Relaxed structures: Fm-3m SrF2(111) on R-3m TlErS2(0001)

2 cells of SrF2(111) on 2 of TlErS2(0001), with [10-1] along [11-20]; the film is strained by −3.4% and −3.4% in the plane and +3.3% along its normal. The learned potential PET-MAD placed the film on the substrate, for up to three pairs of terminations. DFT then relaxed up to 6 Å on each side of the interface, with the rest of the substrate held and the rest of the film rigid, and the same atoms of each slab alone.

The interface (6 Er, 24 F, 12 S, 12 Sr and 6 Tl atoms), relaxed in r2SCAN+rVV10:
60
Lattice="-1.9727 3.4168 0 -5.9181 -3.4168 0 0 0 57.6" pbc="T T F"
Tl -4.038 -0.051 7.253
S -2.01 -1.156 9.115
S -5.894 -1.118 9.18
Er -1.96 1.149 10.621
Er -3.962 -2.284 10.697
S -3.915 0.024 12.188
S -0.033 -0.014 12.167
Tl -5.918 -1.139 14.419
Tl -1.973 -1.139 14.419
S -3.945 -2.278 16.675
S -1.973 1.139 16.675
Er -3.945 0 18.153
Er 0 0 18.153
S -5.918 -1.139 19.632
S -1.973 -1.139 19.632
Tl -3.945 -2.278 21.888
Tl -1.973 1.139 21.888
S -3.978 -0.017 24.143
S -5.905 -3.407 24.155
Er -5.944 -1.151 25.647
Er -1.97 -1.135 25.608
S -3.933 -2.268 27.126
S -1.999 1.126 27.081
Tl -3.881 0.041 28.96
F -1.913 -1.088 31.341
F -5.862 -1.089 31.369
Sr -3.892 -2.23 32.245
Sr -1.911 1.192 32.228
F -5.865 -3.369 33.145
F -3.884 0.053 33.142
F -3.891 -2.229 34.755
F -1.918 1.188 34.752
Sr -5.865 -3.368 35.66
Sr -3.89 0.05 35.659
F -5.864 -1.09 36.554
F -1.919 -1.09 36.554
F -5.867 -3.367 38.202
F -3.894 0.05 38.202
Sr -5.866 -1.089 39.1
Sr -1.921 -1.089 39.1
F -3.892 -2.229 39.996
F -1.919 1.188 39.996
F -5.867 -1.089 41.645
F -1.921 -1.089 41.645
Sr -3.893 -2.228 42.542
Sr -1.921 1.189 42.542
F -5.864 -3.368 43.439
F -3.892 0.049 43.439
F -3.894 -2.228 45.087
F -1.921 1.189 45.087
Sr -5.865 -3.366 45.988
Sr -3.893 0.051 45.988
F -5.866 -1.091 46.889
F -1.92 -1.091 46.889
F -5.867 -3.37 48.504
F -3.894 0.046 48.504
Sr -5.866 -1.093 49.413
Sr -1.92 -1.093 49.413
F -3.894 -2.233 50.311
F -1.921 1.184 50.311

The strained slab of Fm-3m SrF2(111) alone (24 F and 12 Sr atoms), relaxed in r2SCAN+rVV10:
36
Lattice="-1.9727 3.4168 0 -5.9181 -3.4168 0 0 0 32" pbc="T T F"
F -5.878 -1.095 6.511
F -1.932 -1.095 6.511
Sr -3.906 -2.234 7.411
Sr -1.934 1.182 7.409
F -5.88 -3.372 8.318
F -3.905 0.045 8.319
F -3.907 -2.232 9.932
F -1.934 1.184 9.932
Sr -5.88 -3.371 10.832
Sr -3.907 0.046 10.834
F -5.881 -1.092 11.733
F -1.935 -1.092 11.733
F -5.883 -3.369 13.381
F -3.91 0.048 13.381
Sr -5.882 -1.092 14.279
Sr -1.937 -1.092 14.279
F -3.908 -2.231 15.175
F -1.935 1.186 15.175
F -5.883 -1.091 16.824
F -1.938 -1.091 16.824
Sr -3.91 -2.23 17.721
Sr -1.937 1.186 17.721
F -5.881 -3.37 18.618
F -3.908 0.047 18.618
F -3.91 -2.23 20.266
F -1.937 1.187 20.266
Sr -5.882 -3.369 21.167
Sr -3.909 0.048 21.167
F -5.882 -1.093 22.068
F -1.937 -1.093 22.068
F -5.883 -3.373 23.683
F -3.91 0.044 23.683
Sr -5.882 -1.095 24.592
Sr -1.937 -1.095 24.592
F -3.91 -2.235 25.489
F -1.937 1.182 25.489
